Relaxed crystal structures

NaAgCdS2 (P3m1), relaxed in r2SCAN+rVV10:
{"group": "P3m1", "cell": {"a": 4.205, "c": 6.935}, "sites": [["Na", "1a", 0, 0, 0], ["Ag", "1b", "1/3", "2/3", 0.3142], ["Cd", "1c", "2/3", "1/3", 0.5999], ["S", "1b", "1/3", "2/3", 0.7427], ["S", "1c", "2/3", "1/3", 0.2265]]}

NaAgCdS2 (P2/m), relaxed in r2SCAN+rVV10:
{"group": "P2/m", "cell": {"a": 7.315, "b": 4.151, "c": 6.963, "beta": 89.9}, "sites": [["Na", "1a", 0, 0, 0], ["Na", "1e", 0.5, 0.5, 0], ["Ag", "2m", 0.3492, 0, 0.3478], ["Cd", "2n", 0.8204, 0.5, 0.3718], ["S", "2m", 0.3273, 0, 0.7732], ["S", "2n", 0.8432, 0.5, 0.7457]]}
